Relaxed surfaces of IrGa (C2/m)

Miller indices refer to the conventional cell with roughly a = 17.7 Å, b = 3.0 Å, c = 4.3 Å, beta = 99.1°. A slab's termination, or an adsorbate's site, needn't be the most stable one. Unless it was free, the lattice is the bulk crystal's, which may come from another functional.

A (100) slab (8 Ga and 8 Ir atoms), relaxed in r2SCAN:
16
Lattice="2.9576 0 0 0 4.333 0 0 0 29.5638" pbc="T T F"
Ga 0 1.905 7.008
Ir 1.479 4.08 7.316
Ga 0 4.035 9.33
Ir 1.479 1.874 9.415
Ga 0 1.846 11.507
Ir 1.479 4.005 11.475
Ir 1.479 1.691 13.602
Ga 0 3.891 13.67
Ga 1.479 0.575 15.893
Ir 0 2.775 15.962
Ir 0 0.461 18.089
Ga 1.479 2.62 18.056
Ir 0 2.592 20.148
Ga 1.479 0.431 20.234
Ir 0 0.385 22.248
Ga 1.479 2.56 22.556

A (001) slab (12 Ga and 12 Ir atoms), relaxed in r2SCAN:
24
Lattice="2.9576 0 0 1.4788 8.8449 0 0 0 25.7749" pbc="T T F"
Ga 1.479 3.612 7.16
Ir 2.958 1.477 7.515
Ga 2.958 8.165 7.503
Ir 1.479 6.052 7.944
Ir 2.958 4.06 9.383
Ga 1.479 1.904 9.517
Ir 1.479 8.624 9.864
Ga 2.958 6.507 10.004
Ga 1.479 4.417 11.457
Ir 2.958 2.235 11.667
Ga 1.479 0.11 11.974
Ir 1.479 6.84 12.14
Ir 2.958 4.748 13.635
Ga 1.479 2.633 13.801
Ir 2.958 0.508 14.108
Ga 2.958 7.171 14.318
Ga 1.479 5.081 15.771
Ir 2.958 2.964 15.91
Ga 1.479 0.84 16.258
Ir 1.479 7.529 16.392
Ir 2.958 5.537 17.831
Ir 2.958 1.266 18.259
Ga 1.479 3.424 18.272
Ga 2.958 7.976 18.615

A (31-1) slab (20 Ga and 20 Ir atoms), relaxed in r2SCAN:
40
Lattice="5.2461 0 0 1.5887 9.1944 0 0 0 24.9117" pbc="T T F"
Ga 4.898 4.107 7.235
Ga 1.399 6.558 7.424
Ir 2.285 4.188 7.463
Ir 4.016 6.482 7.702
Ga 3.178 8.909 7.861
Ga 3.269 1.957 8.006
Ir 5.815 8.833 8.148
Ir 0.629 2.084 8.45
Ga 3.322 4.826 9.582
Ir 5.933 4.793 9.603
Ga 5.006 7.203 9.902
Ir 2.368 7.217 9.978
Ga 5.174 0.439 10.337
Ir 2.515 0.406 10.387
Ga 1.671 2.799 10.724
Ir 4.226 2.779 10.752
Ir 4.292 5.652 11.838
Ga 1.635 5.58 11.875
Ga 3.33 7.983 12.244
Ir 5.957 8.024 12.231
Ir 0.878 1.17 12.681
Ga 3.505 1.212 12.668
Ga 5.2 3.614 13.037
Ir 2.543 3.542 13.074
Ir 2.609 6.416 14.16
Ga 5.164 6.396 14.188
Ir 4.32 8.789 14.525
Ga 1.661 8.756 14.574
Ir 4.467 1.977 14.933
Ga 1.829 1.992 15.01
Ir 0.902 4.401 15.309
Ga 3.513 4.368 15.33
Ir 6.206 7.111 16.461
Ir 1.02 0.362 16.764
Ga 3.566 7.238 16.906
Ga 3.657 0.285 17.051
Ir 2.819 2.713 17.209
Ir 4.55 5.007 17.449
Ga 5.436 2.636 17.488
Ga 1.937 5.087 17.677
